Relaxed structures: Cmcm ZrGe2(010) on Fm-3m LaP(100)

5 cells of ZrGe2(010) on 4 of LaP(100), with [201] along [011]; the film is strained by +1.7% and +0.4% in the plane and −0.7% along its normal. The learned potential PET-MAD placed the film on the substrate, for up to three pairs of terminations. DFT then relaxed up to 6 Å on each side of the interface, with the rest of the substrate held and the rest of the film rigid, and the same atoms of each slab alone.

The interface (40 Ge, 32 La, 32 P and 20 Zr atoms), relaxed in r2SCAN+rVV10:
124
Lattice="8.5556 0 0 0 8.5556 0 0 0 50.4" pbc="T T F"
P 4.277 0.009 6.971
P 8.554 0.009 6.971
La 2.141 2.151 7.022
La 6.419 2.151 7.022
P 4.277 4.287 6.971
P 8.554 4.287 6.971
La 2.141 6.429 7.022
La 6.419 6.429 7.022
P 2.133 2.144 9.933
P 6.411 2.144 9.933
P 2.133 6.421 9.933
P 6.411 6.421 9.933
La 0.003 0.008 9.965
La 4.281 0.008 9.965
La 0.003 4.286 9.965
La 4.281 4.286 9.965
P 0 0 12.945
P 4.278 0 12.945
La 2.139 2.139 12.945
La 6.417 2.139 12.945
P 0 4.278 12.945
P 4.278 4.278 12.945
La 2.139 6.417 12.945
La 6.417 6.417 12.945
La 0 0 15.97
La 4.278 0 15.97
P 2.139 2.139 15.97
P 6.417 2.139 15.97
La 0 4.278 15.97
La 4.278 4.278 15.97
P 2.139 6.417 15.97
P 6.417 6.417 15.97
P 0 0 18.995
P 4.278 0 18.995
La 2.139 2.139 18.995
La 6.417 2.139 18.995
P 0 4.278 18.995
P 4.278 4.278 18.995
La 2.139 6.417 18.995
La 6.417 6.417 18.995
La 0 0 22.02
La 4.278 0 22.02
P 2.139 2.139 22.02
P 6.417 2.139 22.02
La 0 4.278 22.02
La 4.278 4.278 22.02
P 2.139 6.417 22.02
P 6.417 6.417 22.02
La 2.139 2.124 25.003
La 6.408 2.136 25.003
P 4.279 4.274 24.99
La 2.151 6.412 25.003
La 6.42 6.423 25.002
P 0.002 8.552 24.99
P 0.002 4.274 25.07
P 4.279 8.552 25.137
La 4.281 4.269 27.877
La 0.003 8.547 27.878
La 0.003 4.27 28.002
P 6.459 2.123 28.15
P 2.103 6.416 28.15
La 4.281 8.548 28.099
P 2.148 2.171 28.154
P 6.413 6.368 28.153
Ge 1.777 0.916 30.214
Ge 5.209 2.496 30.215
Ge 3.354 6.04 30.215
Ge 6.786 7.62 30.214
Ge 0.003 4.268 30.912
Zr 7.655 1.682 31.045
Zr 2.588 3.364 31.043
Zr 5.975 5.171 31.043
Zr 0.908 6.853 31.045
Zr 4.282 8.546 31.261
Ge 6.838 3.394 33.248
Ge 4.282 4.267 33.221
Ge 1.726 5.141 33.248
Ge 0.004 8.545 33.212
Ge 6.018 0.844 33.273
Ge 3.429 1.727 33.269
Ge 0.876 2.544 33.254
Ge 7.688 5.991 33.254
Ge 5.135 6.808 33.269
Ge 2.545 7.691 33.273
Zr 1.715 0.846 35.434
Zr 5.137 2.557 35.434
Zr 0.004 4.268 35.434
Zr 3.426 5.979 35.434
Zr 6.848 7.69 35.434
Ge 7.704 1.699 36.143
Ge 2.57 3.41 36.143
Ge 5.992 5.121 36.143
Ge 0.859 6.832 36.143
Ge 4.281 8.543 36.143
Ge 3.429 1.701 37.88
Ge 6.851 3.412 37.88
Ge 1.718 5.123 37.88
Ge 5.14 6.835 37.88
Ge 0.007 8.546 37.88
Zr 5.995 0.846 38.591
Zr 0.862 2.557 38.591
Zr 4.284 4.268 38.591
Zr 7.707 5.979 38.591
Zr 2.573 7.69 38.591
Ge 1.719 0.844 40.787
Ge 7.713 1.705 40.79
Ge 5.141 2.555 40.787
Ge 2.579 3.417 40.79
Ge 0.008 4.266 40.787
Ge 6.002 5.128 40.79
Ge 3.43 5.977 40.787
Ge 0.868 6.839 40.79
Ge 6.853 7.689 40.787
Ge 4.29 8.55 40.79
Zr 3.426 1.703 42.932
Zr 6.848 3.414 42.932
Zr 1.714 5.125 42.932
Zr 5.137 6.836 42.932
Zr 0.003 8.547 42.932
Ge 5.995 0.849 43.464
Ge 0.862 2.56 43.464
Ge 4.284 4.271 43.464
Ge 7.707 5.982 43.464
Ge 2.573 7.693 43.464

The strained slab of Cmcm ZrGe2(010) alone (40 Ge and 20 Zr atoms), relaxed in r2SCAN+rVV10:
60
Lattice="8.5556 0 0 0 8.5556 0 0 0 26.88" pbc="T T F"
Ge 1.716 0.84 7.141
Ge 5.137 2.551 7.133
Ge 0.006 4.262 7.134
Ge 3.427 5.974 7.141
Ge 6.849 7.685 7.14
Zr 7.705 1.696 7.694
Zr 2.572 3.407 7.693
Zr 5.993 5.118 7.694
Zr 0.862 6.827 7.693
Zr 4.281 8.542 7.693
Ge 5.995 0.841 9.863
Ge 3.429 1.696 9.854
Ge 0.862 2.552 9.861
Ge 6.851 3.408 9.855
Ge 4.285 4.263 9.861
Ge 1.718 5.12 9.854
Ge 7.707 5.975 9.863
Ge 5.141 6.828 9.855
Ge 2.573 7.686 9.861
Ge 0.006 8.543 9.855
Zr 1.717 0.841 12.029
Zr 5.139 2.552 12.029
Zr 0.006 4.263 12.029
Zr 3.428 5.975 12.029
Zr 6.85 7.686 12.029
Ge 7.705 1.694 12.738
Ge 2.572 3.406 12.738
Ge 5.994 5.117 12.738
Ge 0.861 6.828 12.738
Ge 4.283 8.539 12.738
Ge 3.431 1.697 14.475
Ge 6.853 3.408 14.475
Ge 1.72 5.119 14.475
Ge 5.142 6.83 14.475
Ge 0.009 8.541 14.475
Zr 5.997 0.841 15.186
Zr 0.864 2.553 15.186
Zr 4.286 4.264 15.186
Zr 7.708 5.975 15.186
Zr 2.575 7.686 15.186
Ge 1.721 0.84 17.382
Ge 7.715 1.701 17.385
Ge 5.143 2.551 17.382
Ge 2.581 3.412 17.385
Ge 0.01 4.262 17.382
Ge 6.003 5.123 17.385
Ge 3.432 5.973 17.382
Ge 0.87 6.834 17.385
Ge 6.854 7.684 17.382
Ge 4.292 8.545 17.385
Zr 3.427 1.698 19.527
Zr 6.85 3.41 19.527
Zr 1.716 5.121 19.527
Zr 5.138 6.832 19.527
Zr 0.005 8.543 19.527
Ge 5.997 0.844 20.059
Ge 0.864 2.555 20.059
Ge 4.286 4.267 20.059
Ge 7.708 5.978 20.059
Ge 2.575 7.689 20.059

The interface (40 Ge, 32 La, 32 P and 20 Zr atoms), relaxed in r2SCAN+rVV10:
124
Lattice="8.5556 0 0 0 8.5556 0 0 0 50.4" pbc="T T F"
P 4.277 0.009 7.013
P 8.554 0.009 7.013
P 4.277 4.287 7.013
P 8.554 4.287 7.013
La 2.141 2.151 7.064
La 6.419 2.151 7.064
La 2.141 6.429 7.064
La 6.419 6.429 7.064
La 0.003 0.008 10.008
La 4.281 0.008 10.008
P 2.133 2.144 9.976
P 6.411 2.144 9.976
La 0.003 4.286 10.008
La 4.281 4.286 10.008
P 2.133 6.421 9.976
P 6.411 6.421 9.976
P 0 0 12.988
P 4.278 0 12.988
La 2.139 2.139 12.988
La 6.417 2.139 12.988
P 0 4.278 12.988
P 4.278 4.278 12.988
La 2.139 6.417 12.988
La 6.417 6.417 12.988
La 0 0 16.013
La 4.278 0 16.013
P 2.139 2.139 16.013
P 6.417 2.139 16.013
La 0 4.278 16.013
La 4.278 4.278 16.013
P 2.139 6.417 16.013
P 6.417 6.417 16.013
P 0 0 19.038
P 4.278 0 19.038
La 2.139 2.139 19.038
La 6.417 2.139 19.038
P 0 4.278 19.038
P 4.278 4.278 19.038
La 2.139 6.417 19.038
La 6.417 6.417 19.038
La 0 0 22.063
La 4.278 0 22.063
P 2.139 2.139 22.063
P 6.417 2.139 22.063
La 0 4.278 22.063
La 4.278 4.278 22.063
P 2.139 6.417 22.063
P 6.417 6.417 22.063
La 6.419 2.149 25.043
La 2.14 2.15 25.044
La 2.137 6.4 25.044
La 6.413 6.401 25.043
P 0.029 0.003 25.087
P 0.01 4.268 25.077
P 4.267 4.282 25.077
P 4.248 8.548 25.086
La 8.479 0.029 27.952
La 4.356 4.247 28.001
La 8.472 4.298 28
La 4.354 8.518 27.951
P 6.471 2.142 28.075
P 6.36 6.404 28.077
P 2.336 2.212 28.396
P 1.94 6.33 28.384
Ge 1.096 1.701 30.489
Ge 3.169 6.841 30.477
Zr 7.104 2.513 30.705
Zr 2.134 4.271 30.681
Zr 5.718 6.029 30.707
Zr 3.641 0.959 31.004
Zr 0.625 7.582 31.007
Ge 4.661 3.509 31.255
Ge 8.162 5.032 31.251
Ge 6.41 8.549 31.317
Ge 0.435 3.312 32.907
Ge 3.829 5.232 32.907
Ge 2.133 8.55 33.031
Ge 5.545 1.713 33.087
Ge 7.276 6.829 33.086
Zr 8.1 0.848 33.81
Zr 3.006 2.614 33.811
Zr 6.41 4.271 33.765
Zr 1.259 5.929 33.811
Zr 4.721 7.695 33.81
Ge 3.841 0.848 35.949
Ge 1.278 1.706 35.948
Ge 7.263 2.559 35.949
Ge 4.7 3.417 35.948
Ge 2.13 4.27 35.949
Ge 8.122 5.128 35.948
Ge 5.552 5.981 35.949
Ge 2.989 6.839 35.948
Ge 0.419 7.692 35.949
Ge 6.411 8.55 35.948
Zr 5.554 1.706 38.128
Zr 0.42 3.418 38.128
Zr 3.842 5.129 38.128
Zr 7.265 6.84 38.128
Zr 2.131 8.551 38.128
Ge 8.12 0.849 38.838
Ge 2.986 2.56 38.838
Ge 6.409 4.271 38.838
Ge 1.275 5.982 38.838
Ge 4.698 7.693 38.838
Ge 3.841 0.846 40.697
Ge 7.263 2.557 40.697
Ge 2.13 4.268 40.697
Ge 5.552 5.979 40.697
Ge 0.418 7.69 40.697
Zr 1.276 1.702 41.146
Zr 4.698 3.413 41.146
Zr 8.12 5.124 41.146
Zr 2.987 6.835 41.146
Zr 6.409 8.546 41.146
Ge 8.12 0.848 43.435
Ge 5.554 1.71 43.437
Ge 2.987 2.559 43.435
Ge 0.421 3.421 43.437
Ge 6.409 4.271 43.435
Ge 3.843 5.132 43.437
Ge 1.276 5.982 43.435
Ge 7.266 6.843 43.437
Ge 4.698 7.693 43.435
Ge 2.132 8.554 43.437

The strained slab of Cmcm ZrGe2(010) alone (40 Ge and 20 Zr atoms), relaxed in r2SCAN+rVV10:
60
Lattice="8.5556 0 0 0 8.5556 0 0 0 25.6" pbc="T T F"
Ge 1.278 1.705 6.505
Ge 4.7 3.416 6.505
Ge 8.123 5.127 6.505
Ge 2.989 6.838 6.505
Ge 6.411 8.549 6.505
Zr 3.845 0.849 6.567
Zr 7.267 2.561 6.567
Zr 2.133 4.272 6.567
Zr 5.556 5.983 6.567
Zr 0.422 7.694 6.567
Ge 5.554 1.708 8.642
Ge 0.42 3.419 8.642
Ge 3.843 5.13 8.642
Ge 7.265 6.841 8.642
Ge 2.132 8.552 8.642
Zr 8.12 0.852 9.438
Zr 2.987 2.563 9.438
Zr 6.409 4.274 9.438
Zr 1.276 5.985 9.438
Zr 4.698 7.696 9.438
Ge 3.84 0.85 11.589
Ge 1.276 1.708 11.587
Ge 7.262 2.561 11.589
Ge 4.699 3.419 11.587
Ge 2.129 4.272 11.589
Ge 8.121 5.13 11.587
Ge 5.551 5.983 11.589
Ge 2.987 6.841 11.587
Ge 0.418 7.694 11.589
Ge 6.41 8.553 11.587
Zr 5.552 1.709 13.768
Zr 0.419 3.42 13.768
Zr 3.841 5.131 13.768
Zr 7.263 6.842 13.768
Zr 2.13 8.553 13.768
Ge 8.119 0.851 14.477
Ge 2.985 2.562 14.477
Ge 6.408 4.273 14.477
Ge 1.274 5.984 14.477
Ge 4.696 7.696 14.477
Ge 3.84 0.848 16.336
Ge 7.262 2.559 16.336
Ge 2.128 4.271 16.336
Ge 5.551 5.982 16.336
Ge 0.417 7.693 16.336
Zr 1.274 1.704 16.785
Zr 4.697 3.415 16.785
Zr 8.119 5.126 16.785
Zr 2.985 6.837 16.785
Zr 6.408 8.549 16.785
Ge 2.131 0.001 19.076
Ge 8.119 0.851 19.074
Ge 5.553 1.712 19.076
Ge 2.986 2.562 19.074
Ge 0.42 3.423 19.076
Ge 6.408 4.273 19.074
Ge 3.842 5.134 19.076
Ge 1.274 5.984 19.074
Ge 7.264 6.845 19.076
Ge 4.697 7.695 19.074

The interface (40 Ge, 32 La, 32 P and 20 Zr atoms), relaxed in r2SCAN+rVV10:
124
Lattice="8.5556 0 0 0 8.5556 0 0 0 50.4" pbc="T T F"
P 4.277 0.009 7.078
P 8.554 0.009 7.078
La 2.141 2.151 7.129
La 6.419 2.151 7.129
P 4.277 4.287 7.078
P 8.554 4.287 7.078
La 2.141 6.429 7.129
La 6.419 6.429 7.129
P 2.133 2.144 10.04
P 6.411 2.144 10.04
P 2.133 6.421 10.04
P 6.411 6.421 10.04
La 0.003 0.008 10.072
La 4.281 0.008 10.072
La 0.003 4.286 10.072
La 4.281 4.286 10.072
P 0 0 13.052
P 4.278 0 13.052
La 2.139 2.139 13.052
La 6.417 2.139 13.052
P 0 4.278 13.052
P 4.278 4.278 13.052
La 2.139 6.417 13.052
La 6.417 6.417 13.052
La 0 0 16.077
La 4.278 0 16.077
P 2.139 2.139 16.077
P 6.417 2.139 16.077
La 0 4.278 16.077
La 4.278 4.278 16.077
P 2.139 6.417 16.077
P 6.417 6.417 16.077
P 0 0 19.102
P 4.278 0 19.102
La 2.139 2.139 19.102
La 6.417 2.139 19.102
P 0 4.278 19.102
P 4.278 4.278 19.102
La 2.139 6.417 19.102
La 6.417 6.417 19.102
La 0 0 22.127
La 4.278 0 22.127
P 2.139 2.139 22.127
P 6.417 2.139 22.127
La 0 4.278 22.127
La 4.278 4.278 22.127
P 2.139 6.417 22.127
P 6.417 6.417 22.127
P 0.021 0.027 25.109
La 6.412 2.117 25.137
La 2.148 2.161 25.129
P 4.303 4.303 25.149
La 2.13 6.393 25.13
La 6.42 6.436 25.137
P 4.254 8.525 25.111
P 8.528 4.249 25.152
La 4.148 0.038 28.077
P 2.187 2.282 28.145
La 4.394 4.289 28.134
La 8.438 4.27 28.143
P 2.089 6.27 28.14
La 0.129 8.514 28.066
P 6.344 1.974 28.155
P 6.49 6.577 28.165
Ge 5.617 1.698 30.526
Ge 2.937 2.46 30.523
Ge 1.374 5.972 30.527
Ge 7.252 6.77 30.534
Ge 6.416 4.228 30.746
Ge 2.145 8.498 30.709
Ge 8.194 0.864 30.819
Ge 4.646 7.541 30.786
Ge 0.427 3.362 30.906
Ge 3.855 5.05 30.936
Zr 6.415 8.49 32.811
Zr 1.336 1.663 32.92
Zr 2.945 6.786 32.922
Zr 4.754 3.362 32.961
Zr 8.087 5.076 32.954
Ge 3.882 0.788 33.518
Ge 0.4 7.651 33.523
Ge 7.29 2.493 33.577
Ge 2.142 4.222 33.567
Ge 5.548 5.943 33.579
Ge 8.131 0.797 35.332
Ge 2.998 2.508 35.332
Ge 6.42 4.219 35.332
Ge 1.286 5.93 35.332
Ge 4.709 7.641 35.332
Zr 5.564 1.652 36.044
Zr 0.431 3.363 36.044
Zr 3.853 5.074 36.044
Zr 7.275 6.786 36.044
Zr 2.142 8.497 36.044
Ge 3.852 0.796 38.221
Ge 1.282 1.649 38.222
Ge 7.274 2.507 38.221
Ge 4.704 3.36 38.222
Ge 2.141 4.218 38.221
Ge 8.127 5.071 38.222
Ge 5.563 5.929 38.221
Ge 2.993 6.782 38.222
Ge 0.43 7.64 38.221
Ge 6.415 8.493 38.222
Zr 8.127 0.797 40.371
Zr 2.994 2.508 40.371
Zr 6.416 4.219 40.371
Zr 1.283 5.93 40.371
Zr 4.705 7.641 40.371
Ge 5.562 1.651 41.159
Ge 0.428 3.363 41.159
Ge 3.851 5.074 41.159
Ge 7.273 6.785 41.159
Ge 2.14 8.496 41.159
Zr 3.851 0.794 43.189
Zr 7.274 2.505 43.189
Zr 2.14 4.216 43.189
Zr 5.562 5.928 43.189
Zr 0.429 7.639 43.189
Ge 1.286 1.65 43.284
Ge 4.708 3.361 43.284
Ge 8.13 5.072 43.284
Ge 2.997 6.783 43.284
Ge 6.419 8.494 43.284

The strained slab of Cmcm ZrGe2(010) alone (40 Ge and 20 Zr atoms), relaxed in r2SCAN+rVV10:
60
Lattice="8.5556 0 0 0 8.5556 0 0 0 25.6" pbc="T T F"
Ge 8.131 0.791 6.517
Ge 5.565 1.648 6.464
Ge 2.996 2.501 6.514
Ge 0.431 3.356 6.471
Ge 6.42 4.214 6.519
Ge 3.852 5.072 6.467
Ge 1.286 5.925 6.517
Ge 7.275 6.777 6.465
Ge 4.706 7.635 6.52
Ge 2.142 8.491 6.473
Zr 1.288 1.646 8.778
Zr 4.71 3.357 8.775
Zr 8.132 5.069 8.777
Zr 2.998 6.779 8.779
Zr 6.421 8.49 8.775
Ge 3.855 0.791 9.297
Ge 7.276 2.502 9.298
Ge 2.143 4.213 9.298
Ge 5.565 5.924 9.298
Ge 0.432 7.635 9.298
Ge 8.132 0.791 11.124
Ge 2.998 2.502 11.124
Ge 6.42 4.213 11.124
Ge 1.287 5.924 11.124
Ge 4.709 7.635 11.124
Zr 5.565 1.646 11.835
Zr 0.431 3.357 11.835
Zr 3.854 5.069 11.835
Zr 7.276 6.78 11.835
Zr 2.143 8.491 11.835
Ge 3.853 0.79 14.013
Ge 1.283 1.643 14.014
Ge 7.275 2.501 14.013
Ge 4.705 3.354 14.014
Ge 2.142 4.212 14.013
Ge 8.127 5.065 14.014
Ge 5.564 5.923 14.013
Ge 2.994 6.776 14.014
Ge 0.43 7.634 14.013
Ge 6.416 8.487 14.014
Zr 8.128 0.791 16.163
Zr 2.995 2.502 16.163
Zr 6.417 4.213 16.163
Zr 1.284 5.924 16.163
Zr 4.706 7.635 16.163
Ge 5.563 1.646 16.95
Ge 0.429 3.357 16.95
Ge 3.852 5.068 16.95
Ge 7.274 6.779 16.95
Ge 2.14 8.49 16.95
Zr 3.852 0.788 18.98
Zr 7.274 2.499 18.98
Zr 2.141 4.211 18.98
Zr 5.563 5.922 18.98
Zr 0.43 7.633 18.98
Ge 1.287 1.644 19.075
Ge 4.709 3.355 19.075
Ge 8.131 5.066 19.075
Ge 2.998 6.777 19.075
Ge 6.42 8.489 19.075
